Relaxed structures from a DFT study of interstitial H next to interstitial O in SiC (P63mc); 4H polytype, on the C site with 4 Si at 1.88 to 1.90 Å

They can include metastable forms, forms that only their symmetry keeps from distorting, and reference structures, such as a clean host or a free molecule. Many lattices were held, and may come from another functional. Learned potentials proposed many of the starting structures, and made any amorphous part.

A supercell with the defect (160 C, 1 H, 1 O and 160 Si atoms, charge +1), relaxed in r2SCAN:
322
Lattice="-6.1558 -10.6622 10.0772 6.1558 10.6622 10.0772 -12.3116 5.3311 10.0772" pbc="T T T"
C -0.002 0 1.882
Si -1.552 -0.893 2.491
Si -0.002 1.78 2.504
C -3.087 -3.556 4.413
C -1.576 -0.908 4.369
C -3.08 1.774 4.413
C -0.007 1.773 4.398
Si -0.048 -0.027 4.949
Si -3.077 -5.327 5.05
Si -1.553 -2.674 5.023
Si -3.096 -0.007 5.021
Si -4.617 2.664 5.04
Si -1.542 2.665 5.031
Si 1.533 2.667 5.015
C -0.103 -0.059 6.805
C -3.084 -5.338 6.932
C -4.63 -2.673 6.924
C -1.566 -2.687 6.912
C -6.169 -0.004 6.925
C -3.112 -0.013 6.91
C 1.522 2.64 6.929
C -7.697 2.662 6.935
C -4.621 2.664 6.928
C -1.545 2.66 6.928
C 0.002 5.322 6.933
C 3.074 5.332 6.925
Si -3.098 -1.789 7.55
Si -1.591 0.876 7.518
Si -4.623 -4.448 7.559
Si -6.164 -1.78 7.557
Si -7.703 0.885 7.561
Si -4.639 0.885 7.552
Si -0.004 3.544 7.565
Si -6.158 3.554 7.561
Si -3.084 3.554 7.558
Si -1.538 6.217 7.559
Si 1.538 6.222 7.56
C -3.096 -1.788 9.448
C -4.648 0.89 9.447
C -1.622 0.875 9.427
C 3.08 8.89 9.448
C -6.155 -7.11 9.452
C -7.68 -4.442 9.453
C -4.617 -4.448 9.453
C -6.16 -1.777 9.452
C -7.702 0.891 9.455
C 0.026 3.537 9.468
C -9.23 3.557 9.454
C -6.154 3.556 9.455
C -3.071 3.552 9.452
C -4.613 6.22 9.456
C -1.536 6.218 9.455
C 1.545 6.229 9.456
Si -0.222 -0.127 10.038
Si -6.153 -10.656 10.071
Si -4.617 -7.999 10.074
Si -6.151 -5.334 10.076
Si -3.086 -5.346 10.077
Si -7.692 -2.666 10.078
Si -4.63 -2.673 10.076
Si -1.579 -2.714 10.073
Si -9.233 0.003 10.078
Si -6.173 -0.001 10.079
Si -3.142 -0.011 10.073
Si -10.768 2.671 10.074
Si -7.694 2.667 10.077
Si -4.62 2.667 10.077
Si -1.539 2.657 10.078
Si -9.232 5.333 10.075
Si -6.154 5.333 10.078
Si -3.076 5.331 10.079
Si 0.004 5.343 10.084
Si 3.116 5.4 10.088
Si -1.538 8 10.078
Si 1.539 8.007 10.075
Si 4.629 8.017 10.069
Si 1.626 2.872 10.203
C -7.695 -7.996 11.961
C -4.615 -7.996 11.963
C -9.222 -5.332 11.968
C -6.152 -5.332 11.966
C -3.077 -5.332 11.967
C -10.765 -2.664 11.968
C -7.692 -2.665 11.967
C -4.619 -2.667 11.966
C -1.54 -2.668 11.96
C -9.232 0.001 11.967
C -6.157 0 11.967
C -3.082 -0.001 11.96
C -10.77 2.666 11.961
C -7.694 2.666 11.967
C -4.616 2.665 11.965
C -1.537 2.665 11.96
C 1.559 2.718 12.04
C -9.232 5.333 11.963
C -6.155 5.332 11.967
C -3.076 5.331 11.966
C 0.003 5.338 11.972
C 3.087 5.352 11.978
C -7.693 7.998 11.966
C -4.616 7.997 11.968
C -1.54 7.999 11.965
C 1.538 8 11.964
C 3.071 10.665 11.953
Si -9.232 -8.886 12.593
Si -7.689 -6.22 12.597
Si -4.616 -6.219 12.594
Si -9.228 -3.554 12.599
Si -6.156 -3.556 12.599
Si -3.082 -3.556 12.598
Si -10.769 -0.887 12.599
Si -7.695 -0.889 12.599
Si -4.622 -0.892 12.6
Si -1.54 -0.889 12.579
Si -12.31 1.782 12.593
Si -9.233 1.777 12.596
Si -6.156 1.778 12.598
Si -3.08 1.778 12.596
Si 0.009 1.799 12.586
Si -10.771 4.441 12.582
Si -7.694 4.443 12.594
Si -4.616 4.444 12.597
Si -1.537 4.447 12.598
Si 1.546 4.486 12.643
Si -9.232 7.11 12.591
Si -6.156 7.109 12.598
Si -3.078 7.11 12.598
Si -0.002 7.116 12.599
Si 3.08 7.122 12.6
Si -4.616 9.774 12.599
Si -1.54 9.775 12.597
Si 1.534 9.775 12.591
C -10.765 -6.222 14.499
C -7.692 -6.221 14.493
C -4.617 -6.219 14.492
C -12.308 -3.556 14.499
C -9.232 -3.555 14.493
C -6.155 -3.556 14.494
C -3.078 -3.553 14.491
C -13.851 -0.886 14.499
C -10.773 -0.889 14.494
C -7.695 -0.889 14.493
C -4.616 -0.889 14.492
C -1.529 -0.882 14.473
C -12.315 1.777 14.491
C -9.235 1.776 14.493
C -6.157 1.778 14.493
C -3.078 1.778 14.488
C 0.004 1.775 14.48
C -10.78 4.438 14.475
C -7.696 4.441 14.492
C -4.617 4.442 14.491
C -1.537 4.442 14.491
C 1.539 4.457 14.519
C -9.235 7.107 14.49
C -6.158 7.108 14.495
C -3.08 7.107 14.492
C -0.006 7.11 14.492
C -7.696 9.772 14.495
C -4.619 9.773 14.493
C -1.544 9.774 14.49
C 1.526 9.77 14.484
C 0.001 12.437 14.494
Si -12.301 -5.332 15.13
Si -9.231 -5.331 15.118
Si -6.156 -5.332 15.118
Si -3.077 -5.329 15.114
Si -13.844 -2.663 15.127
Si -10.77 -2.666 15.119
Si -7.695 -2.666 15.117
Si -4.617 -2.665 15.116
Si -12.311 0 15.118
Si -9.234 -0.002 15.116
Si -6.157 0 15.116
Si -3.076 0.002 15.109
Si -10.775 2.663 15.11
Si -7.697 2.664 15.118
Si -4.618 2.666 15.115
Si -1.538 2.665 15.112
Si 1.54 2.67 15.12
Si -9.236 5.326 15.093
Si -6.154 5.33 15.114
Si -3.078 5.331 15.115
Si -0.005 5.337 15.125
Si -7.696 7.996 15.12
Si -4.617 7.996 15.116
Si -1.543 7.998 15.116
Si 1.531 7.996 15.113
Si -6.156 10.661 15.116
Si -3.081 10.662 15.116
Si -0.007 10.66 15.115
C -12.308 -5.33 17.013
C -9.233 -5.332 17.007
C -13.849 -2.665 17.011
C -10.771 -2.666 17.007
C -7.694 -2.668 17.005
C -4.618 -2.666 17.004
C -1.539 -2.661 16.996
C -12.313 -0.001 17.006
C -9.235 0 17.005
C -6.158 0.001 17.004
C -3.077 -0.001 16.997
C 0 0.001 16.998
C -10.779 2.663 17.006
C -7.702 2.671 17.011
C -4.618 2.665 17.002
C -1.539 2.663 16.999
C 1.535 2.663 17.005
C -9.264 5.33 17.006
C -6.157 5.327 17.003
C -3.077 5.329 17.002
C -0.006 5.329 17.008
C -7.699 7.995 17.018
C -4.618 7.996 17.006
C -1.544 7.995 17.004
C -6.157 10.664 17.004
C -3.083 10.662 17.004
C -4.617 13.33 17.001
Si -10.899 6.147 17.375
Si -13.849 -4.442 17.639
Si -10.771 -4.442 17.64
Si -15.393 -1.783 17.637
Si -12.31 -1.778 17.639
Si -9.233 -1.779 17.636
Si -6.157 -1.776 17.634
Si -3.078 -1.776 17.631
Si -13.861 0.872 17.633
Si -10.775 0.883 17.636
Si -7.697 0.889 17.636
Si -4.617 0.888 17.631
Si -1.539 0.888 17.631
Si -12.348 3.516 17.595
Si -9.244 3.556 17.643
Si -6.154 3.552 17.638
Si -3.077 3.552 17.633
Si -0.003 3.552 17.636
Si -7.68 6.217 17.645
Si -4.609 6.219 17.637
Si -1.54 6.219 17.637
Si -9.229 8.899 17.645
Si -6.15 8.89 17.639
Si -3.079 8.885 17.636
Si -7.692 11.558 17.632
Si -4.617 11.554 17.634
Si -3.078 14.216 17.638
H -9.643 6.87 18.807
O -11.335 5.895 19.051
C -16.927 -4.441 19.528
C -13.848 -4.442 19.532
C -15.392 -1.785 19.53
C -12.308 -1.778 19.533
C -9.233 -1.775 19.531
C -6.157 -1.773 19.529
C -13.863 0.861 19.527
C -10.771 0.895 19.531
C -7.696 0.894 19.531
C -4.617 0.889 19.525
C -1.538 0.89 19.525
C -12.364 3.49 19.505
C -9.235 3.584 19.547
C -6.145 3.555 19.534
C -3.073 3.554 19.528
C -4.569 6.224 19.531
C -6.127 8.902 19.533
C -3.068 8.89 19.53
C -7.668 11.587 19.525
C -4.61 11.559 19.528
C -6.147 14.229 19.525
C -7.57 6.231 19.552
C -9.162 8.986 19.551
C -10.223 6.536 19.666
Si -3.079 0.004 20.145
Si -1.537 2.665 20.15
Si -13.85 -2.666 20.154
Si -10.77 -2.666 20.157
Si -12.312 -0.003 20.156
Si -9.233 0.001 20.156
Si -6.155 0.003 20.153
Si -10.78 2.67 20.157
Si -7.683 2.663 20.162
Si -4.608 2.661 20.155
Si -6.076 5.329 20.168
Si -3.051 5.33 20.155
Si -7.644 8.026 20.173
Si -4.596 8 20.156
Si -6.143 10.678 20.155
Si -9.011 5.303 20.282
C -12.311 0.001 22.043
C -9.234 0.002 22.043
C -6.158 0.001 22.04
C -10.772 2.669 22.039
C -4.612 2.665 22.044
C -12.275 5.353 21.966
C -6.151 10.667 22.044
C -7.692 13.329 22.032
C -7.687 2.666 22.051
C -9.178 5.323 22.119
C -6.131 5.327 22.058
C -7.68 8.005 22.056
Si -13.85 -0.889 22.675
Si -12.311 1.776 22.674
Si -9.229 1.776 22.677
Si -6.149 1.773 22.677
Si -10.75 4.44 22.664
Si -7.652 4.428 22.723
Si -4.599 4.44 22.683
Si -9.209 7.123 22.709
Si -6.141 7.108 22.684
Si -7.688 9.787 22.683
C -12.311 1.777 24.566
C -9.233 1.779 24.57
C -10.772 4.447 24.559
C -7.679 4.436 24.599
C -9.227 7.112 24.588
Si -13.848 2.667 25.185
Si -10.773 2.667 25.191
Si -7.691 2.659 25.205
Si -12.307 5.334 25.19
Si -9.228 5.33 25.199
C -9.234 5.33 27.084
Si -12.31 3.557 27.709
Si -10.774 6.219 27.712

A supercell with the defect (159 C, 1 O and 160 Si atoms, charge +2), relaxed in r2SCAN:
320
Lattice="-6.1558 -10.6622 10.0772 6.1558 10.6622 10.0772 -12.3116 5.3311 10.0772" pbc="T T T"
C 0 0.002 1.889
Si -1.538 -0.873 2.51
Si 0.001 1.785 2.518
C -3.057 -3.562 4.409
C -1.522 -0.9 4.409
C -3.073 1.774 4.413
C 0.001 1.776 4.414
Si -3.09 0.008 5.043
Si 0 0.016 5.05
Si -4.619 2.666 5.04
Si -1.539 2.669 5.04
Si 1.54 2.67 5.04
Si 3.078 5.332 5.038
Si -1.635 -2.608 5.074
C -3.079 -5.332 6.927
C -4.613 -2.668 6.925
C -6.155 -0.001 6.927
C -3.075 -0.002 6.925
C 0 0.001 6.927
C -7.695 2.666 6.928
C -4.616 2.665 6.927
C -1.538 2.665 6.927
C 1.539 2.665 6.927
C 0 5.331 6.927
C 3.078 5.331 6.928
Si -4.623 -4.444 7.562
Si -6.159 -1.776 7.559
Si -3.089 -1.771 7.561
Si -7.695 0.888 7.557
Si -4.62 0.89 7.56
Si -1.541 0.894 7.562
Si -6.156 3.553 7.558
Si -3.078 3.554 7.559
Si 0 3.555 7.559
Si -1.538 6.219 7.559
Si 1.539 6.219 7.558
C -3.073 -1.78 9.448
C -6.155 -7.108 9.453
C -7.695 -4.442 9.453
C -4.616 -4.443 9.452
C -6.155 -1.777 9.452
C -7.695 0.889 9.454
C -4.616 0.888 9.452
C -1.539 0.888 9.452
C -9.235 3.554 9.46
C -6.156 3.554 9.453
C -3.078 3.554 9.453
C 0 3.554 9.453
C -4.617 6.221 9.452
C -1.539 6.22 9.453
C 1.54 6.22 9.454
C 3.08 8.884 9.46
Si -4.618 -7.996 10.077
Si -6.157 -5.331 10.077
Si -3.08 -5.332 10.079
Si -7.694 -2.667 10.077
Si -4.618 -2.667 10.077
Si -1.539 -2.666 10.08
Si -9.229 -0.003 10.071
Si -6.155 0 10.076
Si -3.077 0.002 10.077
Si -0.001 0.003 10.079
Si -10.772 2.666 10.061
Si -7.692 2.665 10.074
Si -4.616 2.666 10.077
Si -1.539 2.667 10.077
Si 1.537 2.666 10.077
Si -9.234 5.334 10.075
Si -6.155 5.331 10.077
Si -3.077 5.331 10.078
Si -0.001 5.331 10.076
Si 3.073 5.329 10.072
Si -1.538 7.996 10.077
Si 1.537 7.996 10.075
Si 4.617 7.997 10.062
C -7.694 -7.997 11.965
C -4.616 -7.997 11.965
C -9.234 -5.331 11.966
C -6.156 -5.331 11.966
C -3.077 -5.331 11.965
C -10.774 -2.663 11.967
C -7.695 -2.665 11.966
C -4.616 -2.665 11.965
C -1.538 -2.666 11.964
C -9.233 0 11.966
C -6.156 0 11.965
C -3.078 -0.001 11.965
C 0 -0.001 11.965
C -10.776 2.664 11.989
C -7.698 2.665 11.967
C -4.618 2.665 11.966
C -1.539 2.665 11.965
C 1.539 2.666 11.966
C -9.235 5.33 11.967
C -6.157 5.331 11.966
C -3.078 5.331 11.966
C 0 5.331 11.966
C 3.077 5.331 11.967
C -7.694 7.996 11.965
C -4.618 7.997 11.965
C -1.538 7.997 11.966
C 1.541 7.997 11.967
C 3.079 10.661 11.967
Si -12.312 1.778 12.471
Si -9.233 -8.881 12.594
Si -7.694 -6.218 12.596
Si -4.617 -6.218 12.596
Si -9.231 -3.556 12.595
Si -6.155 -3.555 12.597
Si -3.078 -3.554 12.597
Si -10.76 -0.895 12.587
Si -7.689 -0.891 12.595
Si -4.616 -0.889 12.597
Si -1.539 -0.888 12.597
Si -9.223 1.77 12.587
Si -6.153 1.776 12.595
Si -3.078 1.777 12.597
Si -0.001 1.777 12.597
Si -7.693 4.444 12.595
Si -4.616 4.443 12.597
Si -1.54 4.442 12.597
Si 1.533 4.44 12.595
Si -10.774 4.457 12.587
Si -9.234 7.112 12.595
Si -6.155 7.108 12.597
Si -3.078 7.108 12.597
Si -0.003 7.106 12.595
Si 3.066 7.101 12.588
Si -4.617 9.774 12.597
Si -1.539 9.774 12.597
Si 1.536 9.776 12.595
C -10.772 -6.219 14.491
C -7.695 -6.219 14.492
C -4.617 -6.22 14.491
C -6.157 -3.553 14.492
C -3.078 -3.554 14.492
C -12.312 -3.549 14.491
C -9.236 -3.548 14.491
C -13.848 -0.865 14.486
C -10.775 -0.866 14.486
C -7.697 -0.887 14.491
C -4.618 -0.888 14.492
C -1.539 -0.889 14.492
O -12.312 1.779 14.491
C -9.256 1.769 14.486
C -6.163 1.776 14.49
C -3.08 1.777 14.492
C 0 1.777 14.492
C -10.792 4.43 14.486
C -7.699 4.44 14.491
C -4.618 4.442 14.492
C -1.538 4.443 14.492
C 1.541 4.444 14.491
C -9.238 7.104 14.49
C -6.157 7.107 14.492
C -3.077 7.108 14.492
C 0.006 7.107 14.491
C -7.696 9.773 14.492
C -4.617 9.774 14.492
C -1.538 9.773 14.492
C 1.542 9.772 14.491
C 0.001 12.439 14.492
Si -12.312 -5.335 15.117
Si -9.235 -5.333 15.117
Si -6.155 -5.33 15.116
Si -13.852 -2.678 15.12
Si -10.772 -2.679 15.12
Si -7.693 -2.667 15.117
Si -4.616 -2.665 15.115
Si -1.539 -2.665 15.115
Si -9.221 -0.007 15.127
Si -6.153 -0.001 15.118
Si -3.077 0 15.115
Si 0 0 15.116
Si -7.684 2.672 15.12
Si -4.616 2.667 15.117
Si -1.539 2.666 15.116
Si 1.535 2.664 15.118
Si -9.223 5.338 15.12
Si -6.153 5.332 15.116
Si -3.078 5.331 15.116
Si -0.003 5.33 15.117
Si 3.064 5.325 15.127
Si -7.693 7.997 15.116
Si -4.616 7.997 15.116
Si -1.541 7.998 15.116
Si 1.527 8.003 15.12
Si -6.155 10.662 15.115
Si -3.078 10.662 15.115
Si -0.004 10.664 15.117
Si -12.312 -0.112 15.152
Si -10.677 2.722 15.152
C -12.312 -5.33 17.004
C -9.234 -5.33 17.004
C -13.85 -2.661 17.002
C -10.773 -2.661 17.002
C -7.695 -2.665 17.004
C -4.617 -2.665 17.005
C -1.539 -2.666 17.007
C -12.311 0.02 16.989
C -9.233 0 17.005
C -6.156 0 17.004
C -3.078 -0.001 17.006
C 0 0 17.006
C -13.833 2.656 16.989
C -10.789 2.656 16.989
C -7.699 2.664 17.002
C -4.618 2.665 17.004
C -1.539 2.665 17.004
C 1.539 2.666 17.004
C -9.237 5.329 17.002
C -6.158 5.33 17.004
C -3.078 5.331 17.004
C 0 5.331 17.004
C -7.695 7.996 17.005
C -4.617 7.997 17.006
C -1.538 7.996 17.004
C -6.156 10.663 17.007
C -3.078 10.662 17.006
C -4.617 13.328 17.007
Si -13.851 -4.446 17.636
Si -10.772 -4.446 17.637
Si -15.394 -1.781 17.639
Si -12.312 -1.79 17.639
Si -9.23 -1.781 17.639
Si -6.155 -1.778 17.636
Si -3.078 -1.777 17.634
Si -13.862 0.882 17.641
Si -10.76 0.882 17.642
Si -7.689 0.887 17.64
Si -4.616 0.888 17.636
Si -1.539 0.889 17.634
Si -12.311 3.568 17.642
Si -9.223 3.56 17.639
Si -6.153 3.555 17.637
Si -3.078 3.554 17.635
Si -0.002 3.553 17.636
Si -10.771 6.225 17.639
Si -7.692 6.222 17.636
Si -4.616 6.219 17.635
Si -1.54 6.219 17.636
Si -9.234 8.886 17.635
Si -6.155 8.886 17.634
Si -3.078 8.885 17.634
Si -7.695 11.55 17.632
Si -4.616 11.551 17.632
Si -3.078 14.216 17.633
C -16.928 -4.443 19.531
C -13.85 -4.442 19.53
C -15.389 -1.777 19.53
C -12.312 -1.772 19.526
C -9.234 -1.776 19.53
C -6.155 -1.777 19.531
C -13.849 0.889 19.525
C -10.773 0.889 19.526
C -7.695 0.888 19.53
C -4.617 0.888 19.531
C -1.539 0.888 19.531
C -12.311 3.553 19.525
C -9.238 3.552 19.526
C -6.157 3.554 19.53
C -3.078 3.554 19.531
C -10.773 6.219 19.53
C -7.695 6.22 19.531
C -4.617 6.22 19.531
C -9.234 8.885 19.531
C -6.156 8.887 19.537
C -3.078 8.885 19.531
C -7.694 11.551 19.535
C -4.617 11.551 19.535
C -6.155 14.216 19.535
Si -0.001 0.005 20.148
Si -6.156 10.662 20.139
Si -13.852 -2.666 20.155
Si -10.77 -2.666 20.155
Si -12.312 0.001 20.158
Si -9.231 -0.001 20.156
Si -6.155 0 20.155
Si -3.078 0.003 20.151
Si -10.773 2.666 20.158
Si -7.693 2.664 20.155
Si -4.616 2.666 20.154
Si -1.539 2.667 20.152
Si -9.235 5.333 20.155
Si -6.155 5.331 20.154
Si -3.077 5.331 20.154
Si -7.698 7.995 20.152
Si -4.614 7.995 20.152
C -12.311 0.001 22.042
C -9.234 0 22.042
C -6.155 0 22.043
C -10.772 2.666 22.042
C -7.695 2.666 22.042
C -4.617 2.665 22.043
C -9.233 5.331 22.042
C -6.156 5.332 22.043
C -7.694 7.999 22.044
C -6.156 10.667 22.067
C -7.691 13.327 22.067
Si -13.851 -0.888 22.674
Si -12.312 1.778 22.674
Si -9.234 1.777 22.675
Si -6.156 1.778 22.674
Si -10.773 4.443 22.674
Si -7.695 4.442 22.674
Si -4.616 4.443 22.674
Si -9.237 7.107 22.672
Si -6.156 7.106 22.672
Si -7.708 9.768 22.665
C -12.312 1.777 24.569
C -9.234 1.777 24.569
C -10.772 4.444 24.569
C -7.694 4.444 24.569
C -9.233 7.115 24.568
Si -10.773 2.665 25.192
Si -7.695 2.665 25.193
Si -9.233 5.329 25.194
C -9.234 5.332 27.082
Si -12.312 3.555 27.709
Si -10.774 6.219 27.712
